Relaxed structures from a DFT study of Mn at the coincidence interface of Mo(110) with bcc Ta(110)

They can include metastable forms and reference structures, such as a clean host or a free molecule. Learned potentials proposed many of the starting structures, and made any amorphous part.

A periodic cell (MnMo54Ta32, net moment 1.7 μB), relaxed in r2SCAN with the first 17 atoms held:
87
Lattice="8.1857 0 0 -2.7286 7.7175 0 -0.6268 1.2572 22.9193" pbc="T T T"
Ta 3.364 1.287 19.558
Ta 6.138 2.074 19.581
Ta 0.764 3.126 19.567
Ta 3.575 4.18 19.581
Ta -1.836 4.964 19.558
Ta 0.819 6.128 19.581
Ta 3.491 6.987 19.611
Ta -2.021 7.843 19.581
Mo 5.173 5.881 21.932
Mo 1.683 8.348 21.932
Mo 3.439 3.192 22.01
Mo 6.141 3.328 22.01
Mo -0.281 5.822 22.01
Mo 2.494 5.797 21.977
Mo -1.053 8.415 22.01
Mo 4.36 8.436 21.977
Mo 0.693 3.268 22.154
Mo 0.436 0.746 1.316
Mo 3.204 0.721 1.3
Mo 5.911 0.749 1.313
Mo 2.256 3.318 1.31
Mo 4.974 3.328 1.319
Mo -0.511 3.35 1.304
Mo -1.388 5.902 1.318
Mo 1.357 5.88 1.314
Mo 4.079 5.892 1.288
Mo 1.364 2.053 3.523
Mo 4.092 2.057 3.525
Mo 6.82 2.052 3.529
Mo 0.455 4.628 3.527
Mo 3.181 4.627 3.533
Mo 5.904 4.63 3.53
Mo -0.457 7.197 3.525
Mo 2.276 7.196 3.527
Mo 5 7.199 3.536
Mo 0.468 0.791 5.764
Mo 3.2 0.79 5.766
Mo 5.925 0.79 5.763
Mo -0.44 3.364 5.763
Mo 2.289 3.363 5.764
Mo 5.016 3.362 5.762
Mo -1.347 5.938 5.765
Mo 1.381 5.936 5.763
Mo 4.106 5.937 5.762
Mo 1.394 2.096 7.995
Mo 4.12 2.092 7.986
Mo 6.85 2.093 7.996
Mo 0.489 4.67 7.991
Mo 3.209 4.667 7.997
Mo 5.941 4.672 7.988
Mo -0.422 7.247 7.977
Mo 2.303 7.242 7.995
Mo 5.031 7.248 7.992
Mo 0.512 0.822 10.211
Mo 3.233 0.84 10.213
Mo 5.956 0.847 10.22
Mo -0.388 3.393 10.205
Mo 2.332 3.409 10.219
Mo 5.049 3.406 10.188
Mo -1.316 5.98 10.175
Mo 1.394 5.985 10.212
Mo 4.118 5.993 10.206
Mn 5.967 4.706 12.152
Ta 6.99 2.197 12.516
Ta 0.429 4.675 12.495
Ta 3.259 4.832 12.517
Ta 5.058 7.195 12.487
Ta 1.54 2.112 12.571
Ta 4.259 2.288 12.553
Ta -0.437 7.222 12.58
Ta 2.269 7.385 12.567
Ta 6.201 5.008 14.742
Ta 3.38 1.065 14.969
Ta 0.573 3.122 15.039
Ta 0.822 5.974 14.984
Ta 3.562 6.794 15.025
Ta -2.038 7.968 14.985
Ta 6.055 1.977 15.062
Ta 3.4 3.898 15.066
Ta -0.648 4.066 17.247
Ta 4.888 5.946 17.244
Ta 7.538 1.138 17.29
Ta 2.058 2.13 17.303
Ta 4.828 3.071 17.293
Ta 2.114 5.026 17.295
Ta -0.62 6.954 17.28
Ta 2.094 7.895 17.286

A periodic cell (MnMo54Ta32, net moment 2.5 μB), relaxed in r2SCAN with the first 17 atoms held:
87
Lattice="8.1857 0 0 -2.7286 7.7175 0 -0.6268 1.2572 22.9193" pbc="T T T"
Ta 3.364 1.287 19.558
Ta 6.138 2.074 19.581
Ta 0.764 3.126 19.567
Ta 3.575 4.18 19.581
Ta -1.836 4.964 19.558
Ta 0.819 6.128 19.581
Ta 3.491 6.987 19.611
Ta -2.021 7.843 19.581
Mo 5.173 5.881 21.932
Mo 1.683 8.348 21.932
Mo 3.439 3.192 22.01
Mo 6.141 3.328 22.01
Mo -0.281 5.822 22.01
Mo 2.494 5.797 21.977
Mo -1.053 8.415 22.01
Mo 4.36 8.436 21.977
Mo 0.693 3.268 22.154
Mo 0.415 0.717 1.312
Mo 3.181 0.688 1.298
Mo 5.886 0.715 1.312
Mo -0.536 3.319 1.301
Mo 2.234 3.287 1.311
Mo 4.952 3.296 1.321
Mo 1.332 5.85 1.314
Mo -1.413 5.872 1.315
Mo 4.054 5.862 1.291
Mo 1.324 2.001 3.523
Mo 4.052 2.005 3.525
Mo 6.781 1.999 3.528
Mo 0.416 4.577 3.526
Mo 3.142 4.576 3.532
Mo 5.864 4.577 3.53
Mo -0.499 7.145 3.521
Mo 2.236 7.145 3.529
Mo 4.961 7.147 3.533
Mo 0.41 0.715 5.76
Mo 3.143 0.711 5.771
Mo 5.865 0.715 5.758
Mo -0.503 3.291 5.767
Mo 2.229 3.287 5.761
Mo 4.96 3.286 5.757
Mo -1.405 5.861 5.761
Mo 1.321 5.86 5.758
Mo 4.049 5.859 5.76
Mo 1.318 2 7.987
Mo 4.042 1.996 7.979
Mo 6.774 1.998 7.988
Mo 0.406 4.577 7.986
Mo 3.131 4.562 7.972
Mo 5.851 4.588 8.009
Mo -0.497 7.146 7.974
Mo 2.247 7.13 8.009
Mo 4.965 7.151 7.968
Mo 0.409 0.672 10.189
Mo 3.134 0.71 10.188
Mo 5.862 0.711 10.184
Mo -0.498 3.276 10.185
Mo 2.227 3.305 10.196
Mo 4.96 3.286 10.201
Mo -1.413 5.849 10.184
Mo 1.291 5.865 10.192
Mn 4.03 5.86 10.179
Mo 5.759 4.481 12.41
Ta 6.881 1.934 12.47
Ta 1.402 1.987 12.535
Ta 4.102 2.093 12.469
Ta 0.251 4.545 12.514
Ta 3.002 4.656 12.494
Ta 4.986 7.019 12.494
Ta 2.189 7.226 12.513
Ta -0.513 7.128 12.579
Ta -1.848 5.191 14.922
Ta 3.407 1.089 14.975
Ta 6.081 2.196 15.032
Ta 0.737 3.164 15.035
Ta 3.603 3.98 15.034
Ta 0.913 5.981 14.965
Ta 3.555 6.949 15.005
Ta -2.052 8.05 14.978
Ta 7.552 1.198 17.288
Ta 2.097 2.159 17.291
Ta 4.865 3.119 17.264
Ta -0.575 4.096 17.267
Ta 2.169 5.056 17.291
Ta 4.895 6.024 17.263
Ta -0.591 6.981 17.275
Ta 2.118 7.929 17.276

A periodic cell (MnMo54Ta32, net moment 2.5 μB), relaxed in r2SCAN with the first 17 atoms held:
87
Lattice="8.1857 0 0 -2.7286 7.7175 0 -0.6268 1.2572 22.9193" pbc="T T T"
Ta 3.364 1.287 19.558
Ta 6.138 2.074 19.581
Ta 0.764 3.126 19.567
Ta 3.575 4.18 19.581
Ta -1.836 4.964 19.558
Ta 0.819 6.128 19.581
Ta 3.491 6.987 19.611
Ta -2.021 7.843 19.581
Mo 5.173 5.881 21.932
Mo 1.683 8.348 21.932
Mo 3.439 3.192 22.01
Mo 6.141 3.328 22.01
Mo -0.281 5.822 22.01
Mo 2.494 5.797 21.977
Mo -1.053 8.415 22.01
Mo 4.36 8.436 21.977
Mo 0.693 3.268 22.154
Mo 0.417 0.715 1.312
Mo 3.181 0.687 1.297
Mo 5.888 0.713 1.312
Mo -0.533 3.317 1.305
Mo 2.236 3.286 1.311
Mo 4.953 3.293 1.322
Mo 1.334 5.848 1.313
Mo -1.412 5.87 1.316
Mo 4.057 5.86 1.287
Mo 1.328 1.997 3.525
Mo 4.058 2.001 3.525
Mo 6.785 1.997 3.527
Mo 0.418 4.573 3.526
Mo 3.143 4.572 3.532
Mo 5.867 4.574 3.53
Mo -0.494 7.141 3.521
Mo 2.24 7.141 3.527
Mo 4.964 7.145 3.534
Mo 0.416 0.709 5.76
Mo 3.144 0.71 5.772
Mo 5.873 0.707 5.76
Mo -0.496 3.283 5.761
Mo 2.237 3.282 5.758
Mo 4.962 3.283 5.756
Mo -1.402 5.859 5.76
Mo 1.327 5.856 5.758
Mo 4.057 5.854 5.767
Mo 1.306 2.007 8.01
Mo 4.052 1.988 7.98
Mo 6.776 1.986 7.971
Mo 0.419 4.575 7.967
Mo 3.144 4.563 7.988
Mo 5.892 4.558 8.009
Mo -0.492 7.141 7.974
Mo 2.236 7.138 7.987
Mo 4.969 7.139 7.987
Mo 0.432 0.685 10.189
Mo 3.143 0.703 10.188
Mo 5.893 0.715 10.195
Mn -0.484 3.267 10.18
Mo 2.233 3.274 10.184
Mo 4.963 3.285 10.201
Mo -1.408 5.845 10.183
Mo 1.286 5.837 10.191
Mo 4.042 5.85 10.185
Mo 5.822 4.436 12.411
Ta 6.906 1.893 12.487
Ta 1.415 1.98 12.518
Ta 4.123 2.079 12.468
Ta 0.289 4.546 12.505
Ta 3.049 4.645 12.474
Ta 4.999 6.983 12.501
Ta 2.198 7.216 12.53
Ta -0.497 7.117 12.578
Ta -1.85 5.196 14.921
Ta 3.402 1.095 14.975
Ta 6.07 2.209 15.029
Ta 0.725 3.167 15.02
Ta 3.594 3.992 15.035
Ta 0.909 5.986 14.979
Ta 3.549 6.964 15.018
Ta -2.056 8.057 14.963
Ta 7.551 1.201 17.284
Ta 2.093 2.163 17.29
Ta 4.861 3.123 17.263
Ta -0.576 4.1 17.263
Ta 2.167 5.058 17.294
Ta 4.891 6.027 17.265
Ta -0.596 6.986 17.274
Ta 2.114 7.936 17.279

A periodic cell (MnMo54Ta32, net moment 2.3 μB), relaxed in r2SCAN with the first 17 atoms held:
87
Lattice="8.1857 0 0 -2.7286 7.7175 0 -0.6268 1.2572 22.9193" pbc="T T T"
Ta 3.364 1.287 19.558
Ta 6.138 2.074 19.581
Ta 0.764 3.126 19.567
Ta 3.575 4.18 19.581
Ta -1.836 4.964 19.558
Ta 0.819 6.128 19.581
Ta 3.491 6.987 19.611
Ta -2.021 7.843 19.581
Mo 5.173 5.881 21.932
Mo 1.683 8.348 21.932
Mo 3.439 3.192 22.01
Mo 6.141 3.328 22.01
Mo -0.281 5.822 22.01
Mo 2.494 5.797 21.977
Mo -1.053 8.415 22.01
Mo 4.36 8.436 21.977
Mo 0.693 3.268 22.154
Mo 0.419 0.723 1.312
Mo 3.185 0.694 1.301
Mo 5.892 0.721 1.313
Mo -0.529 3.325 1.304
Mo 2.239 3.293 1.311
Mo 4.957 3.301 1.321
Mo -1.408 5.878 1.316
Mo 1.339 5.856 1.312
Mo 4.06 5.867 1.29
Mo 1.334 2.011 3.523
Mo 4.062 2.015 3.525
Mo 6.79 2.009 3.528
Mo 0.423 4.586 3.525
Mo 3.15 4.585 3.533
Mo 5.873 4.587 3.53
Mo -0.488 7.155 3.522
Mo 2.245 7.154 3.527
Mo 4.97 7.156 3.533
Mo 0.421 0.731 5.767
Mo 3.153 0.725 5.76
Mo 5.881 0.727 5.761
Mo -0.486 3.302 5.76
Mo 2.243 3.302 5.761
Mo 4.972 3.301 5.761
Mo -1.393 5.876 5.76
Mo 1.338 5.871 5.766
Mo 4.062 5.875 5.759
Mo 1.337 2.018 7.985
Mo 4.059 2.011 7.973
Mo 6.778 2.026 8.009
Mo 0.423 4.592 7.984
Mo 3.167 4.578 8.011
Mo 5.889 4.599 7.977
Mo -0.48 7.165 7.973
Mo 2.246 7.164 7.984
Mo 4.977 7.161 7.986
Mo 0.448 0.713 10.188
Mo 5.895 0.727 10.189
Mo 3.169 0.751 10.19
Mo -0.467 3.293 10.185
Mo 2.235 3.313 10.19
Mn 4.978 3.311 10.188
Mo -1.411 5.849 10.184
Mo 1.31 5.889 10.191
Mo 4.046 5.888 10.185
Mo 5.819 4.505 12.426
Ta 1.433 2.011 12.542
Ta 6.905 1.973 12.453
Ta 4.134 2.118 12.466
Ta 0.303 4.578 12.501
Ta 3.071 4.683 12.46
Ta 5.008 7.048 12.486
Ta 2.208 7.256 12.539
Ta -0.489 7.149 12.576
Ta -1.864 5.171 14.925
Ta 3.403 1.087 14.975
Ta 6.063 2.155 15.022
Ta 0.691 3.159 15.031
Ta 3.561 3.958 15.026
Ta 0.904 5.983 14.97
Ta 3.563 6.913 15.015
Ta -2.05 8.045 14.97
Ta 7.546 1.191 17.284
Ta 2.089 2.155 17.293
Ta 4.855 3.109 17.263
Ta -0.584 4.087 17.266
Ta 2.163 5.05 17.291
Ta 4.888 6.014 17.266
Ta -0.597 6.978 17.277
Ta 2.112 7.925 17.279

A periodic cell (MnMo54Ta32, net moment 2.6 μB), relaxed in r2SCAN with the first 17 atoms held:
87
Lattice="8.1857 0 0 -2.7286 7.7175 0 -0.6268 1.2572 22.9193" pbc="T T T"
Ta 3.364 1.287 19.558
Ta 6.138 2.074 19.581
Ta 0.764 3.126 19.567
Ta 3.575 4.18 19.581
Ta -1.836 4.964 19.558
Ta 0.819 6.128 19.581
Ta 3.491 6.987 19.611
Ta -2.021 7.843 19.581
Mo 5.173 5.881 21.932
Mo 1.683 8.348 21.932
Mo 3.439 3.192 22.01
Mo 6.141 3.328 22.01
Mo -0.281 5.822 22.01
Mo 2.494 5.797 21.977
Mo -1.053 8.415 22.01
Mo 4.36 8.436 21.977
Mo 0.693 3.268 22.154
Mo 0.416 0.717 1.313
Mo 3.182 0.69 1.302
Mo 5.888 0.715 1.31
Mo -0.533 3.319 1.305
Mo 2.234 3.288 1.309
Mo 4.953 3.296 1.321
Mo 1.334 5.85 1.314
Mo -1.412 5.873 1.316
Mo 4.056 5.862 1.291
Mo 1.327 2 3.525
Mo 4.054 2.003 3.524
Mo 6.781 2 3.529
Mo 0.417 4.576 3.527
Mo 3.145 4.574 3.534
Mo 5.866 4.577 3.53
Mo -0.497 7.143 3.523
Mo 2.237 7.144 3.529
Mo 4.962 7.147 3.535
Mo 0.412 0.715 5.76
Mo 3.146 0.716 5.762
Mo 5.874 0.711 5.77
Mo -0.495 3.286 5.758
Mo 2.23 3.289 5.771
Mo 4.962 3.286 5.76
Mo -1.403 5.86 5.765
Mo 1.327 5.858 5.759
Mo 4.05 5.861 5.757
Mo 1.322 1.997 7.984
Mo 4.048 1.993 7.985
Mo 6.779 1.998 7.988
Mo 0.391 4.586 8.01
Mo 3.14 4.569 7.99
Mo 5.863 4.563 7.97
Mo -0.491 7.149 7.965
Mo 2.232 7.142 7.985
Mo 4.982 7.129 8.011
Mo 0.431 0.701 10.182
Mo 3.135 0.702 10.191
Mo 5.881 0.711 10.194
Mo -0.482 3.269 10.184
Mo 2.227 3.294 10.195
Mo 4.983 3.316 10.211
Mn -1.407 5.852 10.212
Mo 1.306 5.868 10.185
Mo 4.03 5.865 10.182
Ta 6.898 1.931 12.489
Ta 1.416 2.005 12.533
Ta 4.118 2.092 12.477
Mo 5.788 4.452 12.454
Ta 0.271 4.575 12.468
Ta 3.041 4.66 12.491
Ta 5.02 7.011 12.454
Ta 2.212 7.236 12.528
Ta -0.482 7.155 12.587
Ta -1.855 5.186 14.931
Ta 3.405 1.095 14.989
Ta 6.064 2.181 15.042
Ta 0.704 3.17 15.014
Ta 3.58 3.97 15.046
Ta 0.907 5.99 14.955
Ta 3.566 6.934 14.999
Ta -2.047 8.052 14.954
Ta 7.554 1.192 17.284
Ta 2.09 2.162 17.293
Ta 4.858 3.117 17.272
Ta -0.58 4.093 17.263
Ta 2.16 5.058 17.29
Ta 4.889 6.022 17.262
Ta -0.595 6.983 17.271
Ta 2.118 7.927 17.279

A periodic cell (MnMo54Ta32, net moment 2.5 μB), relaxed in r2SCAN with the first 17 atoms held:
87
Lattice="8.1857 0 0 -2.7286 7.7175 0 -0.6268 1.2572 22.9193" pbc="T T T"
Ta 3.364 1.287 19.558
Ta 6.138 2.074 19.581
Ta 0.764 3.126 19.567
Ta 3.575 4.18 19.581
Ta -1.836 4.964 19.558
Ta 0.819 6.128 19.581
Ta 3.491 6.987 19.611
Ta -2.021 7.843 19.581
Mo 5.173 5.881 21.932
Mo 1.683 8.348 21.932
Mo 3.439 3.192 22.01
Mo 6.141 3.328 22.01
Mo -0.281 5.822 22.01
Mo 2.494 5.797 21.977
Mo -1.053 8.415 22.01
Mo 4.36 8.436 21.977
Mo 0.693 3.268 22.154
Mo 0.419 0.721 1.313
Mo 3.185 0.693 1.302
Mo 5.891 0.719 1.312
Mo -0.529 3.323 1.304
Mo 2.24 3.291 1.308
Mo 4.955 3.3 1.321
Mo -1.41 5.876 1.313
Mo 1.337 5.853 1.313
Mo 4.059 5.866 1.29
Mo 1.331 2.008 3.524
Mo 4.06 2.011 3.526
Mo 6.788 2.006 3.527
Mo 0.424 4.583 3.524
Mo 3.149 4.583 3.533
Mo 5.873 4.583 3.529
Mo -0.488 7.152 3.521
Mo 2.245 7.152 3.528
Mo 4.969 7.154 3.534
Mo 0.423 0.724 5.758
Mo 3.151 0.723 5.762
Mo 5.88 0.724 5.761
Mo -0.488 3.299 5.76
Mo 2.244 3.295 5.769
Mo 4.968 3.298 5.756
Mo -1.397 5.873 5.77
Mo 1.333 5.868 5.759
Mo 4.063 5.869 5.756
Mo 1.334 2.011 7.984
Mo 4.079 1.995 8.004
Mo 6.797 2.02 7.969
Mo 0.424 4.588 7.987
Mo 3.152 4.583 7.988
Mo 5.884 4.588 7.986
Mo 2.239 7.149 7.968
Mo -0.483 7.161 7.974
Mo 4.956 7.171 8.01
Mo 0.446 0.708 10.188
Mo 3.151 0.729 10.182
Mn 5.886 0.723 10.202
Mo -0.485 3.271 10.189
Mo 2.24 3.3 10.193
Mo 4.979 3.32 10.199
Mo -1.395 5.87 10.185
Mo 1.324 5.898 10.193
Mo 4.054 5.872 10.179
Ta 4.147 2.089 12.445
Mo 5.814 4.48 12.438
Ta 1.442 2.008 12.545
Ta 6.928 1.964 12.488
Ta 0.299 4.568 12.505
Ta 3.063 4.671 12.479
Ta 4.996 7.042 12.469
Ta 2.2 7.232 12.54
Ta -0.495 7.139 12.578
Ta -1.853 5.19 14.931
Ta 3.403 1.087 14.966
Ta 6.061 2.175 15.029
Ta 0.702 3.16 15.034
Ta 3.58 3.96 15.035
Ta 0.907 5.983 14.979
Ta 3.556 6.924 15.003
Ta -2.057 8.051 14.964
Ta 7.55 1.194 17.285
Ta 2.092 2.156 17.294
Ta 4.857 3.115 17.269
Ta -0.582 4.091 17.267
Ta 2.164 5.051 17.293
Ta 4.887 6.021 17.264
Ta -0.599 6.98 17.276
Ta 2.111 7.926 17.277

A periodic cell (MnMo54Ta32, net moment 2.9 μB), relaxed in r2SCAN with the first 17 atoms held:
87
Lattice="8.1857 0 0 -2.7286 7.7175 0 -0.6268 1.2572 22.9193" pbc="T T T"
Ta 3.364 1.287 19.558
Ta 6.138 2.074 19.581
Ta 0.764 3.126 19.567
Ta 3.575 4.18 19.581
Ta -1.836 4.964 19.558
Ta 0.819 6.128 19.581
Ta 3.491 6.987 19.611
Ta -2.021 7.843 19.581
Mo 5.173 5.881 21.932
Mo 1.683 8.348 21.932
Mo 3.439 3.192 22.01
Mo 6.141 3.328 22.01
Mo -0.281 5.822 22.01
Mo 2.494 5.797 21.977
Mo -1.053 8.415 22.01
Mo 4.36 8.436 21.977
Mo 0.693 3.268 22.154
Mo 0.419 0.72 1.313
Mo 3.185 0.691 1.3
Mo 5.891 0.718 1.311
Mo -0.531 3.322 1.304
Mo 2.237 3.289 1.311
Mo 4.954 3.299 1.32
Mo -1.41 5.875 1.315
Mo 1.337 5.852 1.313
Mo 4.058 5.864 1.289
Mo 1.331 2.005 3.525
Mo 4.061 2.008 3.522
Mo 6.786 2.004 3.524
Mo 0.42 4.582 3.523
Mo 3.149 4.58 3.529
Mo 5.873 4.579 3.535
Mo -0.49 7.148 3.519
Mo 2.241 7.151 3.534
Mo 4.967 7.15 3.53
Mo 0.415 0.714 5.743
Mo 2.244 3.3 5.742
Mo 3.137 0.729 5.784
Mo 5.879 0.718 5.755
Mo -0.476 3.284 5.78
Mo 4.967 3.292 5.754
Mo -1.397 5.868 5.758
Mo 1.334 5.863 5.755
Mo 4.06 5.866 5.758
Mn 1.331 2.008 7.972
Mo 4.07 2.002 7.971
Mo 6.777 2.003 7.977
Mo 0.42 4.591 7.976
Mo 3.141 4.56 7.981
Mo 5.882 4.583 7.984
Mo -0.482 7.144 7.962
Mo 2.242 7.15 7.979
Mo 4.984 7.167 7.978
Mo 0.439 0.696 10.187
Mo 3.133 0.733 10.161
Mo 5.887 0.713 10.187
Mo -0.454 3.267 10.157
Mo 2.24 3.295 10.194
Mo 4.976 3.297 10.198
Mo -1.399 5.861 10.181
Mo 1.308 5.871 10.185
Mo 4.048 5.87 10.183
Mo 5.816 4.468 12.422
Ta 6.91 1.937 12.471
Ta 1.428 1.996 12.533
Ta 4.127 2.097 12.463
Ta 0.298 4.557 12.495
Ta 3.059 4.668 12.49
Ta 4.998 7.018 12.499
Ta 2.201 7.234 12.522
Ta -0.498 7.133 12.568
Ta -1.855 5.189 14.928
Ta 3.403 1.089 14.972
Ta 6.065 2.184 15.026
Ta 0.707 3.163 15.027
Ta 3.584 3.971 15.04
Ta 0.906 5.982 14.965
Ta 3.55 6.939 15.017
Ta -2.054 8.05 14.966
Ta 7.548 1.195 17.285
Ta 2.091 2.157 17.291
Ta 4.859 3.114 17.265
Ta -0.579 4.092 17.265
Ta 2.163 5.054 17.293
Ta 4.889 6.021 17.266
Ta -0.597 6.98 17.273
Ta 2.111 7.929 17.278

A slab (MnMo54Ta32, net moment 4 μB), relaxed in r2SCAN with the first 17 atoms held:
87
Lattice="8.1857 0 0 -2.7286 7.7175 0 0 0 35.09" pbc="T T F"
Ta 0.708 0.125 13.314
Ta 3.364 1.287 13.292
Ta 6.138 2.074 13.314
Ta 0.764 3.126 13.301
Ta 3.575 4.18 13.314
Ta 6.35 4.964 13.292
Ta 0.819 6.128 13.314
Ta 3.491 6.987 13.344
Mo 4.412 0.63 15.666
Mo 1.676 0.697 15.743
Mo 7.089 0.718 15.71
Mo 3.439 3.192 15.743
Mo 6.141 3.328 15.743
Mo -0.281 5.822 15.743
Mo 2.494 5.797 15.71
Mo 5.173 5.881 15.666
Mo 0.693 3.268 15.888
Ta 4.869 0.216 6.508
Ta 7.595 1.196 6.509
Ta 2.14 2.147 6.512
Ta 4.861 3.118 6.508
Ta -0.603 4.088 6.508
Ta 2.129 5.038 6.511
Ta 4.852 6.018 6.506
Ta -0.598 6.977 6.508
Ta 0.761 0.217 8.708
Ta 3.489 1.193 8.712
Ta 6.221 2.144 8.707
Ta 0.768 3.118 8.717
Ta 3.501 4.091 8.711
Ta 6.232 5.042 8.708
Ta 0.776 6.019 8.71
Ta 3.497 6.976 8.706
Ta 4.849 0.235 11.01
Ta 7.58 1.182 11.013
Ta 2.121 2.161 11.03
Ta 4.866 3.119 11.015
Ta -0.585 4.076 11.019
Ta 2.134 5.06 11.022
Ta 4.872 6.006 11.006
Ta -0.598 6.973 11.014
Mo 2.558 1.948 17.948
Mo 3.43 7.12 17.942
Mo -0.209 1.976 17.965
Mo 5.262 1.974 17.961
Mo 1.61 4.548 17.961
Mo -1.162 4.578 17.955
Mo 4.326 4.554 17.969
Mo -2.038 7.132 17.964
Mo 0.708 7.108 17.965
Mo 1.607 0.686 20.173
Mo 4.34 0.689 20.176
Mo 7.066 0.691 20.184
Mo 0.703 3.261 20.172
Mo 3.431 3.266 20.173
Mo 6.156 3.261 20.176
Mo -0.208 5.836 20.174
Mo 2.519 5.836 20.184
Mo 5.242 5.838 20.181
Mo -0.213 1.974 22.411
Mo 2.519 1.975 22.416
Mo 5.248 1.977 22.409
Mo -1.119 4.549 22.409
Mo 4.339 4.549 22.409
Mo 1.609 4.552 22.41
Mo -2.028 7.119 22.409
Mo 0.7 7.122 22.408
Mo 3.427 7.122 22.409
Mo 1.618 0.702 24.631
Mo 7.067 0.699 24.647
Mo 3.421 3.25 24.631
Mo 6.157 3.257 24.645
Mo -0.205 5.838 24.647
Mo 2.511 5.831 24.647
Mo 5.246 5.836 24.644
Mo 4.349 0.682 24.652
Mo 0.689 3.27 24.653
Mo 2.522 1.974 26.748
Mo -0.223 1.984 26.784
Mo 5.259 1.97 26.789
Mo 4.325 4.529 26.779
Mo -1.134 4.56 26.825
Mo 1.6 4.559 26.785
Mo -2.016 7.142 26.78
Mo 0.708 7.111 26.789
Mo 3.439 7.113 26.827
Mn 5.242 5.839 28.85

A slab (MnMo54Ta32, net moment 3.4 μB), relaxed in r2SCAN with the first 17 atoms held:
87
Lattice="8.1857 0 0 -2.7286 7.7175 0 0 0 35.09" pbc="T T F"
Ta 0.708 0.125 13.314
Ta 3.364 1.287 13.292
Ta 6.138 2.074 13.314
Ta 0.764 3.126 13.301
Ta 3.575 4.18 13.314
Ta 6.35 4.964 13.292
Ta 0.819 6.128 13.314
Ta 3.491 6.987 13.344
Mo 4.412 0.63 15.666
Mo 1.676 0.697 15.743
Mo 7.089 0.718 15.71
Mo 3.439 3.192 15.743
Mo 6.141 3.328 15.743
Mo -0.281 5.822 15.743
Mo 2.494 5.797 15.71
Mo 5.173 5.881 15.666
Mo 0.693 3.268 15.888
Mn 6.221 5.05 4.522
Ta 4.871 0.213 6.481
Ta 7.596 1.191 6.482
Ta 2.14 2.146 6.487
Ta 4.885 3.139 6.466
Ta -0.542 4.042 6.527
Ta 2.129 5.04 6.484
Ta 4.797 6.052 6.526
Ta -0.613 6.945 6.465
Ta 0.766 0.217 8.704
Ta 3.491 1.191 8.691
Ta 6.22 2.138 8.707
Ta 0.785 3.104 8.742
Ta 3.499 4.085 8.706
Ta 6.233 5.04 8.726
Ta 0.778 6.021 8.708
Ta 3.481 6.986 8.729
Ta 4.843 0.239 11.007
Ta 7.581 1.18 11.014
Ta 2.129 2.156 11.026
Ta 4.871 3.123 11.014
Ta -0.585 4.074 11.022
Ta 2.135 5.06 11.023
Ta 4.873 6.004 11.009
Ta -0.601 6.966 11.013
Mo 2.558 1.949 17.95
Mo 3.43 7.121 17.941
Mo -0.209 1.976 17.964
Mo 5.263 1.974 17.96
Mo 1.611 4.549 17.96
Mo -1.161 4.578 17.954
Mo 4.327 4.555 17.969
Mo -2.038 7.133 17.963
Mo 0.709 7.109 17.964
Mo 1.609 0.689 20.173
Mo 4.343 0.688 20.177
Mo 7.067 0.692 20.184
Mo 0.701 3.263 20.172
Mo 3.43 3.265 20.173
Mo 6.157 3.261 20.176
Mo -0.207 5.838 20.174
Mo 2.519 5.836 20.184
Mo 5.242 5.839 20.179
Mo -0.211 1.974 22.412
Mo 2.52 1.976 22.409
Mo 5.246 1.978 22.41
Mo 4.34 4.55 22.41
Mo -1.119 4.55 22.41
Mo 1.611 4.551 22.412
Mo -2.027 7.12 22.41
Mo 0.699 7.124 22.41
Mo 3.429 7.122 22.41
Mo 1.611 0.691 24.651
Mo 4.339 0.69 24.652
Mo 7.068 0.692 24.653
Mo 0.7 3.263 24.653
Mo 3.429 3.262 24.651
Mo 6.157 3.264 24.651
Mo -0.21 5.836 24.652
Mo 2.518 5.834 24.652
Mo 5.247 5.836 24.653
Mo -0.209 1.977 26.769
Mo 2.523 1.974 26.772
Mo 5.247 1.977 26.773
Mo 1.609 4.548 26.769
Mo 4.339 4.548 26.773
Mo -1.123 4.551 26.773
Mo -2.028 7.121 26.774
Mo 0.699 7.121 26.773
Mo 3.428 7.121 26.773
